Relaxed point defects in Cs2Ca2SbAs (Pmma)

Each is one defect in a periodic cell, named by the atoms that it adds and removes. Nearby atoms may have rearranged, and its site needn't be the most stable one. Unless it was free, the lattice is the bulk crystal's, which may come from another functional.

Cs in place of one As atom (As7Ca16Cs17Sb8, charge -1, atomic moments summing to 0.2 μB), relaxed in r2SCAN+rVV10:
48
Lattice="7.491 -7.4778 -8.4694 7.491 7.4778 -8.4694 7.491 -7.4778 8.4694" pbc="T T T"
Cs 13.182 0.183 -13.775
Cs 13.109 -3.745 -11.617
Sb 13.092 -0.012 -10.02
As 9.225 -3.746 -9.89
As 16.731 -3.748 -9.886
As 9.392 3.736 -9.812
Ca 11.138 -5.551 -8.537
Ca 18.611 -5.574 -8.537
Ca 11.135 -1.94 -8.533
Ca 14.894 -5.511 -8.357
Ca 11.256 1.948 -8.401
Ca 14.893 -1.983 -8.35
As 12.909 -3.75 -7.097
Sb 9.278 -7.481 -6.895
Sb 9.272 -0.005 -6.898
Sb 16.778 -7.301 -6.592
Cs 9.153 -3.737 -5.799
Cs 12.986 -7.451 -5.428
Cs 12.981 -0.02 -5.43
Cs 5.688 -0.197 -5.311
Cs 17.522 -3.74 -5.154
Cs 9.23 3.728 -5.211
Cs 14.147 -3.699 -3.739
Cs 12.931 -11.218 -3.302
Cs 9.275 -7.646 -3.073
Cs 5.671 -3.758 -3.105
Cs 9.282 0.131 -3.079
Cs 16.83 -7.442 -2.903
Cs 10.777 -3.79 -2.59
Sb 12.934 -7.297 -1.634
Sb 12.938 -0.198 -1.635
Sb 5.599 0.002 -1.558
Ca 14.837 -13.081 -0.145
Ca 11.116 -9.392 -0.066
Ca 14.837 -9.365 -0.15
Ca 14.918 -5.497 0.023
Ca 14.922 -1.992 0.034
Ca 7.608 -5.552 0.063
Ca 3.768 -1.959 0.068
Ca 7.596 -1.933 0.062
Ca 11.212 -5.635 0.518
Ca 11.222 -1.856 0.52
As 13.043 -11.223 1.251
As 5.66 -3.745 1.465
As 13.175 -3.749 1.648
Sb 9.281 -7.668 1.884
Cs 9.167 -3.737 3.456
Cs 9.346 -7.513 5.569

Cs in place of one Sb atom (As8Ca16Cs17Sb7, charge +2), relaxed in r2SCAN+rVV10:
48
Lattice="7.491 -7.4778 -8.4694 7.491 7.4778 -8.4694 7.491 -7.4778 8.4694" pbc="T T T"
Cs 14.723 -1.304 -13.53
Cs 12.072 1.265 -13.459
Cs 12.849 -3.977 -11.697
Sb 13.215 -0.029 -10.202
As 16.892 -3.691 -10.011
As 9.479 3.712 -10.028
As 9.403 -3.81 -9.899
Ca 15.009 -5.487 -8.555
Ca 18.739 -5.493 -8.603
Ca 11.32 1.907 -8.593
Ca 7.557 -1.951 -8.498
Ca 11.308 -1.964 -8.538
Ca 15.039 -1.946 -8.547
Ca 7.614 1.936 -8.514
Ca 11.24 -5.557 -8.433
As 13.127 -3.752 -7.085
Sb 16.822 -7.433 -6.904
Sb 9.461 -0.037 -6.887
Cs 13.203 -7.466 -5.478
Cs 5.697 0.019 -5.491
Cs 13.188 -0.025 -5.495
Cs 9.4 -3.596 -5.262
Cs 16.591 -3.581 -5.247
Cs 9.795 3.337 -5.173
Cs 13.271 -11.182 -3.261
Cs 12.98 -3.768 -3.304
Cs 5.909 -3.397 -3.154
Cs 16.746 -7.671 -3.024
Cs 9.386 -0.086 -3.017
Cs 9.66 -7.211 -2.921
Sb 13.152 0.012 -1.696
Sb 13.188 -7.457 -1.643
Sb 5.603 0.011 -1.614
As 9.453 -3.691 -1.406
Ca 15.028 -2.02 -0.299
Ca 15.004 -13.045 -0.031
Ca 11.288 -9.417 -0.03
Ca 7.548 -5.514 -0.04
Ca 11.335 -5.486 0.032
Ca 3.756 -1.977 -0.04
Ca 7.525 -1.934 0.003
Ca 11.323 -1.887 0.071
As 13.182 -11.202 1.349
As 5.635 -3.742 1.374
As 13.264 -3.718 1.363
Sb 9.417 -7.454 1.567
Cs 9.325 -3.741 3.18
Cs 9.441 -7.425 5.335

Cs in place of one Sb atom (As8Ca16Cs17Sb7, charge +4), relaxed in r2SCAN+rVV10:
48
Lattice="7.491 -7.4778 -8.4694 7.491 7.4778 -8.4694 7.491 -7.4778 8.4694" pbc="T T T"
Cs 12.447 0.06 -13.634
Cs 13.205 -3.644 -11.751
Sb 13.216 0.009 -10.068
As 16.93 -3.716 -9.866
As 9.462 -3.645 -9.896
As 9.471 3.647 -9.899
Ca 11.437 -5.309 -8.709
Ca 15.035 -5.502 -8.481
Ca 18.706 -5.53 -8.387
Ca 15.044 -1.956 -8.406
Ca 7.563 -1.862 -8.378
Ca 11.335 -1.868 -8.41
Ca 7.578 1.872 -8.361
Ca 11.333 1.87 -8.402
As 13.121 -3.767 -7.01
Sb 16.779 -7.467 -6.809
Sb 9.448 -0.007 -6.721
Cs 8.231 -7.665 -6.557
Cs 13.294 -7.479 -5.443
Cs 5.644 -0.006 -5.362
Cs 13.219 0.003 -5.387
Cs 9.256 -3.483 -5.203
Cs 9.278 3.447 -5.163
Cs 16.734 -3.719 -5.148
Cs 12.768 -11.021 -3.388
Cs 12.724 -3.945 -3.423
Cs 5.733 -3.82 -3.277
Cs 16.789 -7.471 -2.935
Cs 9.416 -0.016 -2.916
Cs 9.485 -7.459 -2.749
Sb 13.151 -7.46 -1.558
Sb 5.589 0.005 -1.601
Sb 13.131 0.012 -1.612
As 9.445 -3.744 -1.389
Ca 14.668 -2.392 -0.747
Ca 14.708 -12.6 -0.64
Ca 3.955 -2.169 -0.253
Ca 7.545 -1.962 -0.003
Ca 11.333 -9.465 0.115
Ca 7.555 -5.507 0.067
Ca 11.343 -5.463 0.13
Ca 11.219 -1.923 0.096
As 13.274 -11.337 1.473
As 5.628 -3.702 1.467
As 13.306 -3.577 1.462
Sb 9.45 -7.468 1.628
Cs 9.235 -3.739 3.328
Cs 9.454 -7.463 5.311

Cs in place of one Sb atom (As8Ca16Cs17Sb7, charge -2, atomic moments summing to 0.7 μB), relaxed in r2SCAN+rVV10:
48
Lattice="7.491 -7.4778 -8.4694 7.491 7.4778 -8.4694 7.491 -7.4778 8.4694" pbc="T T T"
Cs 12.368 1.007 -13.588
Cs 15.034 -1.415 -13.524
Cs 12.912 -3.94 -11.668
Sb 13.172 -0.038 -10.183
As 9.448 3.718 -10.075
As 16.851 -3.733 -9.983
As 9.363 -3.821 -9.913
Ca 14.97 -5.512 -8.559
Ca 18.776 -5.523 -8.639
Ca 15.035 -1.933 -8.58
Ca 11.305 1.953 -8.606
Ca 11.272 -2.016 -8.534
Ca 7.614 2.034 -8.477
Ca 7.484 -5.716 -8.32
Ca 11.108 -5.616 -8.29
As 13.172 -3.727 -7.134
Sb 16.812 -7.408 -6.891
Sb 9.434 -0.038 -6.94
Cs 13.182 -0.045 -5.647
Cs 5.692 -0.037 -5.497
Cs 13.17 -7.454 -5.438
Cs 16.721 -3.629 -5.316
Cs 9.169 -3.532 -5.09
Cs 9.929 3.16 -5.024
Cs 12.965 -3.705 -3.372
Cs 13.354 -11.192 -3.264
Cs 5.604 -3.478 -3.146
Cs 16.831 -7.502 -3.039
Cs 9.691 -7.031 -2.979
Cs 9.363 -0.154 -3.033
Sb 13.09 0.037 -1.933
Sb 13.223 -7.403 -1.647
Sb 5.556 -0.007 -1.59
As 9.493 -3.633 -1.315
Ca 11.257 -9.388 -0.153
Ca 15.035 -1.876 -0.206
Ca 15.019 -9.465 -0.061
Ca 7.565 -5.518 -0.093
Ca 11.363 -5.457 0.04
Ca 7.506 -1.92 -0.001
Ca 11.442 -1.802 0.122
Ca 3.589 -1.932 0.167
As 13.06 -11.125 1.292
As 5.687 -3.779 1.343
As 13.228 -3.757 1.441
Sb 9.439 -7.453 1.526
Cs 9.398 -3.711 3.158
Cs 9.412 -7.414 5.322

Cs in place of one Sb atom (As8Ca16Cs17Sb7, charge +3, atomic moments summing to 0.2 μB), relaxed in r2SCAN+rVV10:
48
Lattice="7.491 -7.4778 -8.4694 7.491 7.4778 -8.4694 7.491 -7.4778 8.4694" pbc="T T T"
Cs 12.717 0.449 -14.014
Cs 15.157 -2.032 -12.84
Cs 12.411 -4.145 -11.834
Sb 13.177 0.016 -10.273
As 16.851 -3.649 -10.026
As 9.348 -3.78 -9.884
As 9.378 3.798 -9.891
Ca 14.957 -5.445 -8.604
Ca 18.676 -5.434 -8.603
Ca 11.289 -1.919 -8.585
Ca 11.293 1.919 -8.597
Ca 11.259 -5.467 -8.478
Ca 7.521 -1.878 -8.492
Ca 15.003 -1.897 -8.534
Ca 7.562 2.007 -8.367
As 13.095 -3.716 -7.09
Sb 16.792 -7.365 -6.925
Sb 9.457 -0.03 -6.885
Cs 13.27 -7.377 -5.466
Cs 5.654 -0.09 -5.473
Cs 13.209 -0.064 -5.479
Cs 16.843 -3.655 -5.279
Cs 9.443 -3.477 -5.251
Cs 10.221 3.034 -5.075
Cs 5.676 -3.661 -3.316
Cs 13.155 -3.699 -3.29
Cs 13.377 -11.033 -3.209
Cs 16.836 -7.389 -3.073
Cs 9.708 -6.887 -2.995
Cs 9.292 -0.101 -2.989
Sb 13.129 0.059 -1.668
Sb 13.192 -7.35 -1.627
Sb 5.516 -0.001 -1.616
As 9.424 -3.66 -1.415
Ca 14.89 -12.905 -0.092
Ca 11.249 -9.337 -0.107
Ca 7.524 -5.504 -0.072
Ca 3.807 -2.031 -0.055
Ca 14.92 -1.967 -0.141
Ca 7.496 -1.907 -0.037
Ca 11.243 -1.855 0.026
Ca 11.32 -5.422 0.086
As 13.097 -11.155 1.347
As 5.652 -3.741 1.382
As 13.17 -3.599 1.487
Sb 9.399 -7.42 1.562
Cs 9.165 -3.664 3.104
Cs 9.342 -7.498 5.317

Cs in place of one Sb atom (As8Ca16Cs17Sb7, charge +1, atomic moments summing to 0.2 μB), loosely relaxed in r2SCAN+rVV10:
48
Lattice="7.491 -7.4778 -8.4694 7.491 7.4778 -8.4694 7.491 -7.4778 8.4694" pbc="T T T"
Cs 12.759 0.447 -14.023
Cs 15.232 -2.117 -12.997
Cs 12.449 -4.074 -11.727
Sb 13.143 0.002 -10.292
As 16.794 -3.669 -10.005
As 9.367 3.772 -10.025
As 9.328 -3.741 -9.882
Ca 14.906 -5.463 -8.579
Ca 18.671 -5.434 -8.628
Ca 11.254 -1.913 -8.579
Ca 14.969 -1.896 -8.562
Ca 11.271 1.963 -8.624
Ca 7.504 -1.876 -8.457
Ca 7.58 5.575 -8.474
Ca 7.495 -5.474 -8.377
Ca 7.571 2.071 -8.367
Ca 11.104 -5.533 -8.35
As 13.072 -3.702 -7.104
Sb 16.784 -7.385 -6.948
Sb 9.438 0.015 -6.882
Cs 13.137 -7.466 -5.492
Cs 13.206 -0.075 -5.481
Cs 5.612 -0.044 -5.477
Cs 16.882 -3.65 -5.366
Cs 9.573 -3.431 -5.182
Cs 10.456 2.991 -4.933
Cs 13.297 -3.693 -3.269
Cs 5.645 -3.637 -3.313
Cs 13.586 -11.078 -3.171
Cs 16.814 -7.344 -3.102
Cs 9.654 -6.928 -3.145
Cs 9.227 -0.08 -2.983
Sb 13.195 -7.348 -1.638
Sb 5.46 -0.009 -1.572
Sb 13.149 0.081 -1.647
As 9.399 -3.66 -1.436
Ca 11.218 -9.331 -0.167
Ca 7.518 -5.531 -0.111
Ca 7.458 -1.913 -0.059
Ca 11.295 -5.436 0.017
Ca 11.252 -1.849 -0.04
Ca 3.634 -2.017 0.115
As 13.027 -11.124 1.317
As 5.694 -3.773 1.345
As 13.097 -3.607 1.437
Sb 9.386 -7.426 1.551
Cs 9.276 -3.656 3.036
Cs 9.337 -7.505 5.375

Cs in place of one Sb atom (As8Ca16Cs17Sb7, charge -1, atomic moments summing to 0.1 μB), relaxed in r2SCAN+rVV10:
48
Lattice="7.491 -7.4778 -8.4694 7.491 7.4778 -8.4694 7.491 -7.4778 8.4694" pbc="T T T"
Cs 12.42 -0.139 -13.654
Cs 12.951 -3.772 -11.698
Sb 13.224 0.015 -10.121
As 9.49 3.619 -10.116
As 9.48 -3.636 -10.035
As 16.961 -3.73 -9.823
Ca 14.962 -5.51 -8.553
Ca 18.799 -5.547 -8.466
Ca 7.605 -1.96 -8.476
Ca 11.325 -1.929 -8.503
Ca 15.076 -1.93 -8.504
Ca 11.323 1.95 -8.499
Ca 7.625 2.017 -8.446
Ca 11.156 -5.525 -8.326
As 13.193 -3.686 -7.124
Sb 16.783 -7.466 -6.921
Sb 9.459 0.005 -6.828
Cs 8.324 -7.706 -5.797
Cs 13.204 0.012 -5.511
Cs 13.186 -7.481 -5.377
Cs 5.74 -0.023 -5.423
Cs 16.672 -3.748 -5.31
Cs 9.103 -3.585 -5.108
Cs 9.124 3.496 -5.031
Cs 12.834 -11.06 -3.409
Cs 12.838 -3.876 -3.432
Cs 5.454 -3.758 -3.269
Cs 16.752 -7.441 -3.031
Cs 9.394 -0.031 -2.993
Cs 9.643 -7.403 -2.616
Sb 13.095 0.016 -1.772
Sb 5.562 0.002 -1.631
Sb 13.215 -7.436 -1.498
As 9.477 -3.717 -1.363
Ca 15.076 -2.029 -0.425
Ca 15.051 -12.936 -0.339
Ca 7.466 -1.951 -0.078
Ca 7.584 -5.515 -0.03
Ca 11.308 -1.894 -0.014
Ca 11.37 -9.462 0.092
Ca 11.384 -5.433 0.132
Ca 3.654 -1.981 0.103
As 13.251 -11.311 1.418
As 5.704 -3.774 1.362
As 13.272 -3.565 1.437
Sb 9.48 -7.454 1.6
Cs 9.132 -3.69 3.219
Cs 9.491 -7.444 5.319

Cs in place of one Ca atom (As8Ca15Cs17Sb8, charge -1), relaxed in r2SCAN+rVV10:
48
Lattice="7.491 -7.4778 -8.4694 7.491 7.4778 -8.4694 7.491 -7.4778 8.4694" pbc="T T T"
Cs 13.159 0.049 -13.943
Cs 13.082 -3.72 -11.741
As 9.599 -3.521 -10.118
Sb 13.137 0.033 -10.135
As 16.853 -3.74 -9.892
As 9.364 3.736 -9.889
Ca 11.209 -5.511 -8.471
Ca 14.984 -5.531 -8.475
Ca 18.752 -5.51 -8.472
Ca 11.282 -1.901 -8.487
Ca 14.981 -1.944 -8.474
Ca 11.236 1.944 -8.468
As 13.112 -3.743 -7.056
Sb 16.874 -7.468 -6.845
Sb 9.344 -0.021 -6.845
Sb 9.551 -7.671 -6.643
Cs 13.093 -0.02 -5.525
Cs 13.178 -7.473 -5.432
Cs 5.596 0.005 -5.436
Cs 9.341 -3.768 -5.185
Cs 16.872 -3.716 -5.204
Cs 9.334 3.688 -5.187
Cs 13.109 -11.245 -3.292
Cs 13.121 -3.793 -3.293
Cs 5.58 -3.713 -3.189
Cs 9.379 -7.497 -2.956
Cs 16.878 -7.469 -3.041
Cs 9.297 0.001 -3.043
Sb 12.922 -0.196 -1.829
Sb 13.126 -7.498 -1.632
Sb 5.598 0.008 -1.629
As 9.339 -3.765 -1.441
Cs 14.983 -13.012 -0.005
Ca 14.981 -9.482 -0.007
Ca 11.192 -9.38 0.014
Ca 7.49 -5.53 -0.003
Ca 11.237 -5.533 -0.005
Ca 14.981 -5.536 -0.004
Ca 3.771 -1.975 0.024
Ca 11.208 -1.975 -0.028
Ca 7.492 -1.948 -0.004
Ca 14.984 -1.939 -0.004
As 5.643 -3.763 1.434
As 13.11 -3.739 1.413
As 12.873 -11.003 1.643
Sb 9.335 -7.445 1.657
Cs 9.39 -3.707 3.184
Cs 9.314 -7.427 5.469

Ca in place of one As atom (As7Ca17Cs16Sb8, charge +1, atomic moments summing to 0.5 μB), relaxed in r2SCAN+rVV10:
48
Lattice="7.491 -7.4778 -8.4694 7.491 7.4778 -8.4694 7.491 -7.4778 8.4694" pbc="T T T"
Cs 13.206 0.136 -13.87
Cs 13.172 -3.746 -11.701
Sb 13.167 0.077 -10.097
As 9.37 -3.742 -9.887
As 16.859 -3.745 -9.888
As 9.354 3.736 -9.925
Ca 11.274 -5.558 -8.57
Ca 11.277 -1.925 -8.574
Ca 14.987 -5.546 -8.474
Ca 18.724 -5.544 -8.456
Ca 14.989 -1.94 -8.474
Ca 7.514 1.944 -8.463
Ca 11.205 1.949 -8.466
Ca 7.511 5.525 -8.462
As 13.104 -3.742 -7.11
Sb 9.364 -7.454 -6.89
Sb 9.367 -0.032 -6.893
Sb 16.849 -7.474 -6.775
Cs 9.387 -3.741 -5.848
Cs 13.01 -7.334 -5.39
Cs 5.719 -0.151 -5.398
Cs 13.008 -0.159 -5.389
Cs 16.798 -3.742 -5.298
Cs 9.356 3.732 -5.277
Cs 5.207 -3.745 -3.339
Cs 13.444 -3.746 -3.302
Cs 13.03 -11.225 -3.214
Cs 9.372 -7.853 -3.093
Cs 9.368 0.352 -3.091
Cs 16.856 -7.449 -3.023
Ca 9.294 -3.76 -2.154
Sb 13.058 -7.417 -1.622
Sb 5.666 -0.077 -1.629
Sb 13.058 -0.07 -1.623
Ca 14.951 -13.035 -0.1
Ca 14.952 -9.406 -0.1
Ca 11.235 -9.424 0.013
Ca 3.712 -1.954 0.004
Ca 7.348 -5.557 0.292
Ca 11.36 -5.561 0.26
Ca 7.345 -1.93 0.274
Ca 11.358 -1.932 0.253
As 13.128 -11.222 1.362
As 5.47 -3.741 1.586
As 13.232 -3.744 1.566
Sb 9.362 -7.497 1.699
Cs 9.359 -3.74 3.398
Cs 9.362 -7.513 5.447

Ca in place of one As atom (As7Ca17Cs16Sb8, charge +3), relaxed in r2SCAN+rVV10:
48
Lattice="7.491 -7.4778 -8.4694 7.491 7.4778 -8.4694 7.491 -7.4778 8.4694" pbc="T T T"
Cs 13.258 0.221 -13.855
Cs 13.188 -3.747 -11.735
Sb 13.237 0.132 -10.11
As 9.368 -3.733 -9.899
As 16.859 -3.749 -9.903
As 9.369 3.743 -9.946
Ca 11.283 -5.558 -8.593
Ca 11.288 -1.912 -8.6
Ca 14.988 -5.522 -8.474
Ca 18.729 -5.522 -8.473
Ca 14.992 -1.967 -8.478
Ca 7.536 1.955 -8.486
Ca 11.201 1.955 -8.485
Ca 7.538 5.532 -8.481
As 13.087 -3.737 -7.119
Sb 9.367 -7.437 -6.909
Sb 9.368 -0.034 -6.919
Sb 16.858 -7.441 -6.734
Cs 9.368 -3.727 -5.808
Cs 12.971 -7.259 -5.386
Cs 5.784 -0.249 -5.369
Cs 12.953 -0.246 -5.373
Cs 16.86 -3.745 -5.301
Cs 9.366 3.724 -5.322
Cs 13.038 -11.226 -3.265
Cs 5.222 -3.742 -3.316
Cs 13.517 -3.74 -3.317
Cs 9.368 -7.93 -3.132
Cs 9.368 0.387 -3.115
Cs 16.86 -7.445 -3.011
Ca 9.378 -3.892 -2.051
Sb 12.989 -7.345 -1.639
Sb 5.724 -0.116 -1.64
Sb 13.01 -0.117 -1.636
Ca 14.943 -13.034 -0.125
Ca 14.938 -9.391 -0.131
Ca 11.234 -9.445 -0.009
Ca 3.708 -1.944 -0.011
Ca 7.297 -1.784 0.411
Ca 11.439 -1.784 0.417
Ca 7.275 -5.714 0.468
Ca 11.463 -5.715 0.472
As 13.14 -11.215 1.351
As 5.524 -3.731 1.532
As 13.214 -3.732 1.533
Sb 9.367 -7.532 1.744
Cs 9.367 -3.733 3.451
Cs 9.368 -7.508 5.464

Ca in place of one As atom (As7Ca17Cs16Sb8, charge -1, atomic moments summing to 0.5 μB), relaxed in r2SCAN+rVV10:
48
Lattice="7.491 -7.4778 -8.4694 7.491 7.4778 -8.4694 7.491 -7.4778 8.4694" pbc="T T T"
Cs 13.208 0.121 -13.851
Cs 13.186 -3.748 -11.679
Sb 13.136 0.013 -10.075
As 9.364 -3.743 -9.9
As 16.858 -3.745 -9.883
As 9.363 3.734 -9.87
Ca 11.257 -5.545 -8.534
Ca 11.259 -1.943 -8.535
Ca 11.254 1.952 -8.451
Ca 14.999 -5.546 -8.442
Ca 18.717 -5.545 -8.444
Ca 14.997 -1.944 -8.443
As 13.11 -3.745 -7.111
Sb 9.363 -7.493 -6.9
Sb 9.364 0.006 -6.902
Sb 16.863 -7.395 -6.683
Cs 9.328 -3.743 -5.896
Cs 13.011 -7.344 -5.385
Cs 5.719 -0.14 -5.38
Cs 13.013 -0.145 -5.387
Cs 9.369 3.732 -5.283
Cs 16.883 -3.742 -5.218
Cs 5.32 -3.751 -3.321
Cs 13.464 -3.747 -3.335
Cs 13.044 -11.224 -3.214
Cs 9.358 -7.767 -3.088
Cs 9.36 0.264 -3.085
Cs 16.856 -7.462 -2.948
Ca 9.413 -3.748 -2.27
Sb 13.086 -7.467 -1.611
Sb 5.645 -0.021 -1.606
Sb 13.085 -0.021 -1.611
Ca 14.962 -13.027 -0.07
Ca 14.961 -9.416 -0.07
Ca 11.228 -9.421 0.024
Ca 14.96 -5.523 0.021
Ca 3.762 -1.961 0.017
Ca 14.961 -1.964 0.02
Ca 7.485 -5.559 0.204
Ca 11.266 -5.545 0.208
Ca 7.486 -1.932 0.194
Ca 11.264 -1.946 0.2
As 13.112 -11.223 1.361
As 5.542 -3.743 1.562
As 13.2 -3.742 1.597
Sb 9.369 -7.576 1.786
Cs 9.372 -3.737 3.39
Cs 9.367 -7.501 5.521

Ca in place of one As atom (As7Ca17Cs16Sb8, charge -3, atomic moments summing to 0.5 μB), relaxed in r2SCAN+rVV10:
48
Lattice="7.491 -7.4778 -8.4694 7.491 7.4778 -8.4694 7.491 -7.4778 8.4694" pbc="T T T"
Cs 13.2 0.094 -13.855
Cs 13.226 -3.744 -11.676
Sb 13.108 -0.007 -10.082
As 9.367 -3.743 -9.889
As 16.855 -3.741 -9.878
As 9.355 3.73 -9.87
Ca 15.005 -5.563 -8.462
Ca 18.707 -5.559 -8.45
Ca 11.262 -5.538 -8.528
Ca 11.263 -1.954 -8.523
Ca 14.998 -1.921 -8.464
Ca 11.282 1.972 -8.461
As 13.137 -3.747 -7.12
Sb 9.366 -7.51 -6.939
Sb 9.365 0.021 -6.938
Sb 16.851 -7.387 -6.667
Cs 9.376 -3.748 -5.853
Cs 13.017 -7.389 -5.384
Cs 5.701 -0.109 -5.392
Cs 13.021 -0.101 -5.382
Cs 9.37 3.736 -5.274
Cs 16.794 -3.738 -5.234
Cs 5.214 -3.758 -3.399
Cs 13.429 -3.745 -3.351
Cs 13.01 -11.223 -3.185
Cs 9.362 -7.744 -3.142
Cs 9.373 0.254 -3.135
Cs 16.853 -7.499 -2.942
Ca 9.296 -3.739 -2.274
Sb 13.103 -7.484 -1.603
Sb 5.626 -0.005 -1.61
Sb 13.107 -0.001 -1.605
Ca 14.963 -13.011 -0.05
Ca 14.961 -9.433 -0.052
Ca 11.22 -9.406 0.016
Ca 14.933 -5.511 0.012
Ca 3.786 -1.983 0.001
Ca 14.934 -1.981 0.008
Ca 11.184 -5.495 0.123
Ca 11.19 -1.987 0.124
Ca 7.5 -5.498 0.165
Ca 7.508 -1.997 0.157
As 13.089 -11.222 1.344
As 5.509 -3.738 1.646
As 13.18 -3.745 1.608
Sb 9.365 -7.582 1.799
Cs 9.403 -3.738 3.363
Cs 9.361 -7.459 5.528

Ca in place of one As atom (As7Ca17Cs16Sb8, charge +2, atomic moments summing to 0.2 μB), relaxed in r2SCAN+rVV10:
48
Lattice="7.491 -7.4778 -8.4694 7.491 7.4778 -8.4694 7.491 -7.4778 8.4694" pbc="T T T"
Cs 13.24 0.165 -13.875
Cs 13.194 -3.745 -11.734
Sb 13.246 0.142 -10.101
As 9.383 -3.74 -9.893
As 16.865 -3.744 -9.908
As 9.354 3.736 -9.93
Ca 11.292 -5.576 -8.602
Ca 11.295 -1.908 -8.604
Ca 15.007 -5.537 -8.478
Ca 18.724 -5.527 -8.453
Ca 15.006 -1.951 -8.479
Ca 11.219 1.957 -8.484
As 13.1 -3.743 -7.142
Sb 9.372 -7.461 -6.925
Sb 9.372 -0.023 -6.931
Sb 16.865 -7.423 -6.713
Cs 9.398 -3.739 -5.892
Cs 12.977 -7.292 -5.377
Cs 5.753 -0.177 -5.403
Cs 12.972 -0.2 -5.375
Cs 16.765 -3.744 -5.281
Cs 9.36 3.732 -5.337
Cs 5.167 -3.743 -3.379
Cs 13.409 -3.743 -3.315
Cs 13.01 -11.224 -3.236
Cs 9.386 -7.899 -3.141
Cs 9.385 0.394 -3.138
Cs 16.853 -7.439 -2.986
Ca 9.195 -3.772 -2.194
Sb 13.007 -7.388 -1.623
Sb 5.748 -0.144 -1.631
Sb 13.011 -0.094 -1.622
Ca 14.952 -13.041 -0.122
Ca 14.949 -9.399 -0.123
Ca 11.235 -9.439 0.018
Ca 14.988 -5.53 -0.015
Ca 3.726 -1.962 -0.014
Ca 14.989 -1.954 -0.014
Ca 11.338 -5.63 0.343
Ca 11.334 -1.863 0.327
Ca 7.357 -5.638 0.444
Ca 7.36 -1.853 0.426
As 13.147 -11.222 1.349
As 13.177 -3.741 1.524
As 5.504 -3.74 1.567
Sb 9.374 -7.549 1.76
Cs 9.362 -3.74 3.449
Cs 9.361 -7.523 5.485

Ca in place of one As atom (As7Ca17Cs16Sb8, charge -2, atomic moments summing to 0.2 μB), loosely relaxed in r2SCAN+rVV10:
48
Lattice="7.491 -7.4778 -8.4694 7.491 7.4778 -8.4694 7.491 -7.4778 8.4694" pbc="T T T"
Cs 13.223 0.119 -13.823
Cs 13.205 -3.741 -11.674
Sb 13.118 0.007 -10.064
As 9.368 -3.746 -9.877
As 16.86 -3.749 -9.883
As 9.368 3.731 -9.862
Ca 18.72 -5.554 -8.453
Ca 11.258 -5.547 -8.52
Ca 14.997 -5.547 -8.453
Ca 11.259 -1.942 -8.52
Ca 14.997 -1.94 -8.453
Ca 7.48 1.949 -8.442
Ca 11.259 1.951 -8.439
Ca 7.479 5.516 -8.44
As 13.116 -3.745 -7.112
Sb 9.372 -7.495 -6.9
Sb 9.367 0.003 -6.892
Sb 16.856 -7.385 -6.687
Cs 9.335 -3.757 -5.828
Cs 13.013 -7.36 -5.371
Cs 5.716 -0.131 -5.374
Cs 13.021 -0.124 -5.378
Cs 16.876 -3.743 -5.24
Cs 9.365 3.736 -5.235
Cs 13.506 -3.743 -3.356
Cs 5.282 -3.766 -3.348
Cs 13.028 -11.225 -3.204
Cs 9.348 -7.677 -3.097
Cs 9.359 0.27 -3.092
Cs 16.861 -7.475 -2.95
Ca 9.39 -3.843 -2.293
Sb 13.111 -7.473 -1.605
Sb 5.624 -0.008 -1.602
Sb 13.114 -0.016 -1.605
Ca 14.969 -9.419 -0.058
Ca 14.967 -13.025 -0.047
Ca 11.225 -9.412 0.009
Ca 3.767 -1.964 0.023
Ca 7.513 -5.531 0.161
Ca 11.222 -5.54 0.171
Ca 11.215 -1.959 0.153
Ca 7.498 -1.946 0.164
As 13.104 -11.216 1.35
As 5.547 -3.743 1.572
As 13.189 -3.745 1.568
Sb 9.364 -7.582 1.787
Cs 9.365 -3.734 3.386
Cs 9.37 -7.487 5.523

Ca in place of one Sb atom (As8Ca17Cs16Sb7, charge +3), relaxed in r2SCAN+rVV10:
48
Lattice="7.491 -7.4778 -8.4694 7.491 7.4778 -8.4694 7.491 -7.4778 8.4694" pbc="T T T"
Cs 12.736 0.005 -13.843
Cs 13.217 -3.634 -11.756
Sb 13.166 0.003 -10.094
As 9.417 -3.66 -9.937
As 16.888 -3.715 -9.852
As 9.42 3.662 -9.94
Ca 11.363 -5.373 -8.687
Ca 15.007 -5.512 -8.456
Ca 18.695 -5.521 -8.42
Ca 14.992 -1.959 -8.405
Ca 7.534 -1.882 -8.422
Ca 11.279 -1.887 -8.439
Ca 7.538 1.888 -8.418
Ca 11.279 1.888 -8.436
As 13.079 -3.77 -7.028
Sb 16.822 -7.474 -6.805
Sb 9.4 -0.001 -6.752
Ca 8.821 -7.515 -6.589
Cs 13.261 -7.476 -5.458
Cs 5.631 -0.001 -5.379
Cs 13.157 0 -5.406
Cs 16.803 -3.728 -5.171
Cs 9.323 -3.455 -5.147
Cs 9.335 3.446 -5.141
Cs 12.912 -11.047 -3.358
Cs 12.891 -3.911 -3.363
Cs 5.716 -3.843 -3.29
Cs 16.836 -7.476 -3.001
Cs 9.363 -0.003 -2.931
Cs 9.427 -7.474 -2.687
Sb 13.126 -7.471 -1.594
Sb 5.615 0.003 -1.621
Sb 13.097 0.006 -1.633
As 9.4 -3.755 -1.381
Ca 14.787 -12.727 -0.469
Ca 14.779 -2.232 -0.493
Ca 3.879 -2.107 -0.226
Ca 7.516 -1.961 0.016
Ca 11.297 -9.45 0.088
Ca 7.502 -5.513 0.063
Ca 11.3 -5.495 0.092
Ca 11.205 -1.945 0.051
As 5.588 -3.707 1.442
As 13.219 -11.294 1.452
As 13.226 -3.646 1.455
Sb 9.401 -7.473 1.636
Cs 9.327 -3.742 3.3
Cs 9.408 -7.471 5.358
